Relaxed structures from a DFT study of Li on Hf's site at the I2 stacking fault on (0001) in Hf (P63/mmc)

They can include metastable forms and reference structures, such as a clean host or a free molecule. Learned potentials proposed many of the starting structures, and made any amorphous part.

A guest at one site (Hf119Li), relaxed in r2SCAN:
120
Lattice="9.5955 -5.54 0 0 11.08 0 -1.5993 -0.9233 25.3368" pbc="T T T"
Hf 6.394 -3.691 2.474
Hf 1.594 -0.919 2.472
Hf 4.799 -0.925 2.481
Hf 7.999 -0.922 2.48
Hf 0.001 1.84 2.472
Hf 3.203 1.849 2.473
Hf 6.396 1.848 2.48
Hf 1.598 4.618 2.481
Hf 4.799 4.615 2.48
Hf 8.003 4.62 2.472
Hf 0.001 7.383 2.474
Hf 3.201 7.388 2.48
Hf 4.796 -2.77 4.999
Hf 7.999 -2.771 4.998
Hf 3.195 -0.002 4.999
Hf 6.397 -0.001 5.002
Hf 1.595 2.768 4.999
Hf 4.798 2.77 4.999
Hf 7.995 2.774 4.997
Hf -0.001 5.539 4.999
Hf 3.198 5.54 5.002
Hf 6.4 5.537 4.997
Hf 1.6 8.313 4.998
Hf -0.001 -0.001 5.057
Hf 6.394 -3.691 7.516
Hf 1.598 -0.922 7.506
Hf 4.794 -0.918 7.538
Hf 7.995 -0.93 7.538
Hf 0 1.845 7.506
Hf 3.203 1.849 7.515
Hf 6.404 1.849 7.538
Hf 1.602 4.611 7.538
Hf 4.804 4.622 7.538
Hf 7.998 4.618 7.508
Hf 0.001 7.383 7.516
Hf 3.192 7.389 7.538
Hf 4.802 -2.773 10.074
Hf 7.976 -2.742 10.07
Li 0 0 10.087
Hf 3.23 0.002 10.071
Hf 6.396 0 10.076
Hf 7.981 2.74 10.069
Hf 1.617 2.797 10.071
Hf 4.791 2.766 10.074
Hf -0.001 5.546 10.074
Hf 3.198 5.54 10.076
Hf 6.364 5.542 10.069
Hf 1.614 8.278 10.07
Hf 3.216 -1.856 12.645
Hf 6.412 -1.858 12.629
Hf 4.781 0.917 12.629
Hf 8 0.943 12.629
Hf 0.001 3.713 12.645
Hf 3.184 3.682 12.629
Hf 6.381 3.684 12.646
Hf 1.597 6.482 12.629
Hf 4.817 6.457 12.629
Hf 7.975 -4.604 12.667
Hf 1.622 0.937 12.665
Hf 0 9.209 12.667
Hf 6.4 -3.696 15.171
Hf 1.597 -0.922 15.158
Hf 4.799 -0.923 15.182
Hf 7.993 -0.923 15.182
Hf 0 1.844 15.158
Hf 3.193 1.843 15.171
Hf 6.397 1.844 15.181
Hf 1.6 4.617 15.182
Hf 4.795 4.618 15.181
Hf 7.996 4.617 15.157
Hf 0 7.391 15.171
Hf 3.197 7.384 15.182
Hf 7.999 -4.618 17.722
Hf 3.196 -1.844 17.715
Hf 6.396 -1.846 17.714
Hf 1.598 0.923 17.72
Hf 4.8 0.925 17.714
Hf 7.997 0.922 17.714
Hf 0.001 3.69 17.715
Hf 3.201 3.695 17.714
Hf 6.401 3.696 17.716
Hf 1.6 6.462 17.714
Hf 4.797 6.465 17.714
Hf 0.001 9.237 17.722
Hf 6.395 -3.693 20.233
Hf 1.599 -0.923 20.233
Hf 4.797 -0.924 20.234
Hf 7.995 -0.925 20.233
Hf 0 1.846 20.233
Hf 3.197 1.846 20.232
Hf 6.396 1.846 20.234
Hf 1.598 4.616 20.234
Hf 4.797 4.616 20.234
Hf 7.995 4.616 20.234
Hf -0.001 7.385 20.233
Hf 3.196 7.386 20.233
Hf 7.996 -4.615 22.765
Hf 3.2 -1.846 22.765
Hf 6.397 -1.846 22.764
Hf 1.6 0.924 22.764
Hf 4.799 0.923 22.764
Hf 7.997 0.924 22.763
Hf 0.002 3.694 22.765
Hf 3.199 3.695 22.764
Hf 6.397 3.693 22.765
Hf 1.599 6.463 22.764
Hf 4.798 6.463 22.763
Hf 0.002 9.233 22.765
Hf 6.395 -3.693 25.287
Hf 1.599 -0.923 25.288
Hf 4.798 -0.924 25.289
Hf 7.995 -0.925 25.283
Hf 0 1.846 25.288
Hf 3.199 1.847 25.283
Hf 6.397 1.846 25.287
Hf 1.599 4.617 25.289
Hf 4.797 4.616 25.287
Hf 7.995 4.616 25.289
Hf -0.001 7.385 25.287
Hf 3.197 7.386 25.283

A guest at one site (Hf119Li), relaxed in r2SCAN:
120
Lattice="9.5955 -5.54 0 0 11.08 0 -1.5993 -0.9233 25.3368" pbc="T T T"
Hf 6.399 -3.693 2.483
Hf 1.608 -0.919 2.48
Hf 4.791 -0.918 2.48
Hf 7.998 -0.923 2.484
Hf 0.008 1.852 2.48
Hf 6.392 1.852 2.48
Hf 1.6 4.609 2.48
Hf 4.8 4.609 2.48
Hf 7.998 4.618 2.483
Hf 0.001 7.388 2.483
Hf 3.2 7.388 2.484
Hf 3.199 1.847 2.552
Hf 4.803 -2.76 4.996
Hf 8.002 -2.781 4.996
Hf -0.007 -0.004 4.984
Hf 3.197 -0.005 5.013
Hf 6.402 -0.004 4.984
Hf 1.595 2.771 5.013
Hf 4.8 2.771 5.013
Hf 7.989 2.759 4.996
Hf 0.012 5.539 4.996
Hf 3.198 5.546 4.984
Hf 6.383 5.539 4.996
Hf 1.593 8.321 4.996
Hf 6.398 -3.693 7.534
Hf 1.563 -0.909 7.527
Hf 4.836 -0.91 7.527
Hf 8.02 -0.936 7.533
Hf -0.006 1.808 7.527
Li 3.199 1.847 7.54
Hf 6.404 1.808 7.527
Hf 1.63 4.643 7.527
Hf 4.768 4.642 7.527
Hf 7.974 4.604 7.532
Hf 0.001 7.387 7.534
Hf 3.2 7.413 7.533
Hf 4.802 -2.758 10.075
Hf 8.004 -2.781 10.074
Hf -0.02 -0.012 10.078
Hf 3.198 -0.028 10.053
Hf 6.416 -0.012 10.078
Hf 1.574 2.784 10.053
Hf 4.822 2.784 10.054
Hf 7.987 2.759 10.074
Hf 0.013 5.538 10.075
Hf 6.383 5.537 10.074
Hf 3.198 5.563 10.078
Hf 1.593 8.322 10.074
Hf 7.995 -4.614 12.64
Hf 3.198 -1.832 12.615
Hf 6.395 -1.849 12.641
Hf 1.605 0.926 12.607
Hf 4.792 0.926 12.607
Hf 7.997 0.926 12.641
Hf 0.013 3.686 12.615
Hf 3.198 3.687 12.607
Hf 6.384 3.686 12.615
Hf 1.597 6.463 12.641
Hf 4.801 6.463 12.641
Hf 0.002 9.231 12.64
Hf 6.396 -3.694 15.188
Hf 1.599 -0.921 15.174
Hf 4.796 -0.921 15.174
Hf 7.999 -0.926 15.181
Hf 0.002 1.845 15.174
Hf 3.198 1.846 15.162
Hf 6.393 1.845 15.174
Hf 1.6 4.614 15.174
Hf 4.795 4.614 15.174
Hf 7.991 4.613 15.181
Hf -0.001 7.386 15.188
Hf 3.197 7.391 15.181
Hf 7.999 -4.616 17.715
Hf 3.199 -1.846 17.713
Hf 6.397 -1.845 17.716
Hf 1.601 0.924 17.712
Hf 4.798 0.925 17.712
Hf 7.995 0.924 17.716
Hf 0.001 3.693 17.713
Hf 3.2 3.693 17.712
Hf 6.398 3.694 17.713
Hf 1.601 6.462 17.716
Hf 4.797 6.462 17.716
Hf 0.002 9.235 17.715
Hf 6.397 -3.695 20.237
Hf 1.599 -0.924 20.235
Hf 4.796 -0.922 20.234
Hf 7.997 -0.924 20.238
Hf -0.001 1.846 20.235
Hf 3.199 1.847 20.234
Hf 6.395 1.845 20.235
Hf 1.599 4.615 20.234
Hf 4.795 4.616 20.235
Hf 7.996 4.616 20.236
Hf -0.002 7.387 20.237
Hf 3.199 7.388 20.238
Hf 7.999 -4.616 22.769
Hf 3.198 -1.845 22.769
Hf 6.398 -1.846 22.765
Hf 1.601 0.924 22.77
Hf 4.798 0.925 22.769
Hf 7.997 0.924 22.77
Hf 0.001 3.692 22.769
Hf 3.2 3.692 22.769
Hf 6.399 3.694 22.764
Hf 1.6 6.463 22.765
Hf 4.799 6.464 22.77
Hf 0.002 9.235 22.769
Hf 6.398 -3.691 25.288
Hf 1.599 -0.914 25.291
Hf 4.8 -0.925 25.286
Hf 7.994 -0.926 25.288
Hf 0.008 1.842 25.291
Hf 3.19 1.842 25.292
Hf 6.396 1.849 25.288
Hf 1.599 4.62 25.286
Hf 4.799 4.614 25.288
Hf 7.992 4.614 25.286
Hf 0.002 7.386 25.288
Hf 3.195 7.386 25.288

A guest at one site (Hf119Li), relaxed in r2SCAN:
120
Lattice="9.5955 -5.54 0 0 11.08 0 -1.5993 -0.9233 25.3368" pbc="T T T"
Hf 6.398 -3.693 2.475
Hf 1.576 -0.901 2.476
Hf 4.823 -0.902 2.476
Hf 8.008 -0.929 2.475
Hf 0.008 1.816 2.476
Li 3.198 1.847 2.474
Hf 6.391 1.815 2.476
Hf 1.631 4.628 2.476
Hf 4.767 4.627 2.476
Hf 7.986 4.611 2.475
Hf 0.001 7.387 2.475
Hf 3.2 7.4 2.475
Hf 4.801 -2.758 4.99
Hf 8.004 -2.78 4.99
Hf -0.003 -0.002 5.003
Hf 3.198 -0.004 4.975
Hf 6.398 -0.002 5.003
Hf 1.596 2.771 4.975
Hf 4.8 2.771 4.975
Hf 7.986 2.76 4.99
Hf 0.012 5.537 4.99
Hf 3.197 5.542 5.003
Hf 6.383 5.536 4.99
Hf 1.595 8.322 4.99
Hf 3.199 1.847 7.449
Hf 6.398 -3.693 7.52
Hf 1.606 -0.919 7.523
Hf 4.793 -0.92 7.524
Hf 7.995 -0.921 7.523
Hf 0.007 1.85 7.523
Hf 6.393 1.85 7.524
Hf 1.6 4.61 7.524
Hf 4.799 4.611 7.524
Hf 7.999 4.618 7.522
Hf 0.001 7.387 7.52
Hf 3.199 7.385 7.523
Hf 4.799 -2.772 10.068
Hf 7.993 -2.769 10.067
Hf -0.004 -0.002 10.072
Hf 3.198 0.004 10.064
Hf 6.402 -0.003 10.071
Hf 1.603 2.767 10.064
Hf 4.794 2.768 10.064
Hf 7.998 2.771 10.068
Hf -0.002 5.542 10.068
Hf 3.198 5.545 10.071
Hf 6.398 5.541 10.068
Hf 1.599 8.307 10.067
Hf 7.997 -4.617 12.636
Hf 3.198 -1.844 12.634
Hf 6.397 -1.846 12.637
Hf 1.6 0.924 12.634
Hf 4.798 0.924 12.634
Hf 7.996 0.923 12.637
Hf 0.002 3.692 12.634
Hf 3.199 3.693 12.634
Hf 6.396 3.693 12.634
Hf 1.6 6.463 12.637
Hf 4.798 6.463 12.637
Hf 0 9.234 12.636
Hf 6.396 -3.695 15.184
Hf 1.598 -0.925 15.183
Hf 4.795 -0.923 15.181
Hf 7.997 -0.924 15.184
Hf -0.002 1.847 15.183
Hf 3.199 1.847 15.182
Hf 6.396 1.845 15.182
Hf 1.598 4.615 15.181
Hf 4.796 4.616 15.182
Hf 7.996 4.616 15.183
Hf -0.002 7.387 15.184
Hf 3.198 7.387 15.184
Hf 7.998 -4.616 17.723
Hf 3.198 -1.846 17.722
Hf 6.398 -1.846 17.719
Hf 1.601 0.924 17.724
Hf 4.799 0.925 17.722
Hf 7.997 0.924 17.723
Hf 0 3.693 17.722
Hf 3.2 3.693 17.722
Hf 6.399 3.694 17.718
Hf 1.6 6.463 17.719
Hf 4.799 6.464 17.723
Hf 0.001 9.234 17.723
Hf 6.396 -3.691 20.242
Hf 1.598 -0.915 20.244
Hf 4.8 -0.926 20.238
Hf 7.993 -0.925 20.242
Hf 0.007 1.842 20.244
Hf 3.19 1.842 20.244
Hf 6.396 1.849 20.241
Hf 1.598 4.62 20.238
Hf 4.8 4.615 20.241
Hf 7.992 4.614 20.239
Hf 0.002 7.385 20.242
Hf 3.195 7.385 20.242
Hf 8.004 -4.612 22.768
Hf 3.192 -1.842 22.767
Hf 6.397 -1.846 22.774
Hf 1.6 0.923 22.841
Hf 4.792 0.928 22.768
Hf 7.997 0.924 22.773
Hf 0.001 3.685 22.767
Hf 3.2 3.686 22.768
Hf 6.399 3.695 22.774
Hf 1.6 6.463 22.774
Hf 4.799 6.464 22.773
Hf 0.008 9.237 22.768
Hf 3.203 -3.679 25.288
Hf 6.407 -3.706 25.288
Hf 1.598 -0.928 25.301
Hf 4.797 -0.924 25.275
Hf -0.004 1.848 25.301
Hf 3.201 1.848 25.301
Hf 6.386 1.834 25.288
Hf -1.584 4.614 25.288
Hf 1.598 4.616 25.275
Hf 4.781 4.613 25.288
Hf 7.995 4.616 25.275
Hf -0.006 7.401 25.288

A guest at one site (Hf119Li), relaxed in r2SCAN:
120
Lattice="9.5955 -5.54 0 0 11.08 0 -1.5993 -0.9233 25.3368" pbc="T T T"
Hf 6.398 -3.692 2.483
Hf 1.605 -0.925 2.458
Hf 4.789 -0.911 2.471
Hf 7.992 -0.937 2.471
Hf 3.2 1.848 2.483
Hf 0.001 1.852 2.458
Hf 6.413 1.85 2.471
Hf 1.605 4.603 2.471
Hf 4.809 4.629 2.471
Hf 7.994 4.615 2.458
Hf 0.001 7.387 2.483
Hf 3.185 7.39 2.471
Hf 0 0 4.916
Hf 4.798 -2.771 4.984
Hf 8.002 -2.774 4.99
Hf 3.192 -0.004 4.989
Hf 6.396 -0.001 4.986
Hf 1.592 2.766 4.989
Hf 4.796 2.769 4.984
Hf 7.995 2.776 4.989
Hf -0.001 5.54 4.984
Hf 3.198 5.539 4.986
Hf 6.402 5.536 4.989
Hf 1.599 8.317 4.99
Hf 6.394 -3.69 7.527
Hf 1.594 -0.919 7.521
Hf 4.799 -0.927 7.524
Hf 8 -0.92 7.524
Hf 0.001 1.839 7.521
Hf 3.204 1.85 7.526
Hf 6.394 1.849 7.524
Hf 1.597 4.62 7.524
Hf 4.798 4.613 7.524
Hf 8.004 4.621 7.521
Hf 0.001 7.383 7.527
Hf 3.203 7.389 7.524
Hf 4.799 -2.771 10.073
Hf 7.996 -2.771 10.069
Hf -0.001 0 10.064
Hf 3.198 0 10.068
Hf 6.396 -0.001 10.069
Hf 1.599 2.769 10.068
Hf 4.795 2.768 10.073
Hf 7.996 2.77 10.068
Hf 0 5.541 10.073
Hf 3.198 5.54 10.069
Hf 6.396 5.54 10.068
Hf 1.599 8.31 10.069
Hf 7.996 -4.617 12.638
Hf 3.199 -1.847 12.639
Hf 6.397 -1.846 12.639
Hf 1.599 0.923 12.637
Hf 4.798 0.922 12.639
Hf 7.996 0.924 12.638
Hf 0.001 3.694 12.639
Hf 3.198 3.694 12.639
Hf 6.397 3.693 12.64
Hf 1.599 6.463 12.639
Hf 4.798 6.463 12.638
Hf 0 9.233 12.638
Hf 6.397 -3.695 15.187
Hf 1.597 -0.924 15.187
Hf 4.797 -0.924 15.188
Hf 7.995 -0.923 15.183
Hf -0.002 1.845 15.187
Hf 3.196 1.845 15.184
Hf 6.395 1.846 15.187
Hf 1.598 4.616 15.188
Hf 4.796 4.615 15.187
Hf 7.995 4.616 15.19
Hf -0.002 7.387 15.187
Hf 3.198 7.385 15.183
Hf 7.997 -4.626 17.727
Hf 3.199 -1.85 17.723
Hf 6.401 -1.845 17.723
Hf 1.603 0.926 17.72
Hf 4.795 0.926 17.723
Hf 7.996 0.92 17.72
Hf -0.002 3.695 17.723
Hf 3.199 3.69 17.723
Hf 6.406 3.698 17.727
Hf 1.602 6.466 17.723
Hf 4.795 6.465 17.72
Hf -0.008 9.238 17.727
Hf 6.403 -3.698 20.239
Hf 1.592 -0.927 20.24
Hf 4.797 -0.924 20.245
Hf 7.996 -0.922 20.245
Hf -0.007 1.842 20.24
Hf 3.197 1.846 20.246
Hf 6.396 1.854 20.239
Hf 1.599 4.616 20.245
Hf 4.804 4.612 20.239
Hf -0.001 7.394 20.239
Hf 3.199 7.386 20.245
Hf 7.996 4.616 20.315
Hf 7.997 -4.613 22.783
Hf 6.393 -1.861 22.768
Hf 3.189 -1.834 22.769
Hf 1.6 0.924 22.755
Hf 4.815 0.927 22.768
Hf 7.998 0.923 22.755
Hf 0.006 3.679 22.769
Hf 3.21 3.706 22.768
Hf 6.396 3.692 22.784
Hf 1.585 6.467 22.768
Hf 4.798 6.465 22.755
Hf 0.003 9.232 22.783
Hf 6.374 -3.716 25.283
Hf 1.59 -0.893 25.284
Hf 4.797 -0.924 25.284
Hf 7.996 -0.935 25.283
Hf 0.021 1.824 25.284
Hf 6.428 1.839 25.283
Hf 3.209 1.852 25.283
Hf 1.599 4.616 25.284
Hf 4.806 4.647 25.283
Li 7.997 4.617 25.288
Hf -0.031 7.378 25.283
Hf 3.188 7.392 25.283
